Relaxed crystal structures

SmCd3 (P63/mmc), relaxed in r2SCAN:
{"group": "P6_3/mmc", "cell": {"a": 6.697, "c": 4.936}, "sites": [["Sm", "2c", "1/3", "2/3", 0.25], ["Cd", "6h", 0.8415, 0.683, 0.25]]}

SmCd3 (Fm-3m), relaxed in r2SCAN:
{"group": "Fm-3m", "cell": {"a": 7.192}, "sites": [["Sm", "4a", 0, 0, 0], ["Cd", "4b", 0.5, 0.5, 0.5], ["Cd", "8c", 0.25, 0.25, 0.25]]}

SmCd3 (Pm-3m), relaxed in r2SCAN:
{"group": "Pm-3m", "cell": {"a": 4.616}, "sites": [["Sm", "1a", 0, 0, 0], ["Cd", "3c", 0, 0.5, 0.5]]}

SmCd3 (P63/mmc), relaxed in r2SCAN:
{"group": "P6_3/mmc", "cell": {"a": 6.58, "c": 15.608}, "sites": [["Sm", "2b", 0, 0, 0.25], ["Sm", "4f", "1/3", "2/3", 0.0945], ["Cd", "6h", 0.5117, 0.0234, 0.25], ["Cd", "12k", 0.8318, 0.6636, 0.0799]]}

SmCd3 (P63/mmc), relaxed in PBEsol:
{"group": "P6_3/mmc", "cell": {"a": 6.484, "c": 15.455}, "sites": [["Sm", "2b", 0, 0, 0.25], ["Sm", "4f", "1/3", "2/3", 0.094], ["Cd", "6h", 0.5104, 0.0208, 0.25], ["Cd", "12k", 0.8317, 0.6634, 0.08]]}

SmCd3 (P63/mmc), relaxed in PBEsol:
{"group": "P6_3/mmc", "cell": {"a": 6.605, "c": 4.883}, "sites": [["Sm", "2c", "1/3", "2/3", 0.25], ["Cd", "6h", 0.8406, 0.6812, 0.25]]}

SmCd3 (P63/mmc), relaxed in r2SCAN:
{"group": "P6_3/mmc", "cell": {"a": 6.588, "c": 10.371}, "sites": [["Sm", "2a", 0, 0, 0], ["Sm", "2c", "1/3", "2/3", 0.25], ["Cd", "6g", 0.5, 0, 0], ["Cd", "6h", 0.826, 0.652, 0.25]]}

SmCd3 (I4/mmm), relaxed in r2SCAN:
{"group": "I4/mmm", "cell": {"a": 4.795, "c": 16.718}, "sites": [["Sm", "4e", 0, 0, 0.1317], ["Cd", "4c", 0, 0.5, 0], ["Cd", "4d", 0, 0.5, 0.25], ["Cd", "4e", 0, 0, 0.3692]]}

SmCd3 (R-3m), relaxed in r2SCAN:
{"group": "R-3m", "cell": {"a": 6.571, "c": 46.953}, "sites": [["Sm", "6c", 0, 0, 0.3591], ["Sm", "6c", 0, 0, 0.087], ["Sm", "6c", 0, 0, 0.1927], ["Cd", "18h", 0.8361, 0.1639, 0.0294], ["Cd", "18h", 0.4989, 0.5011, 0.0838], ["Cd", "18h", 0.1752, 0.8248, 0.1394]]}
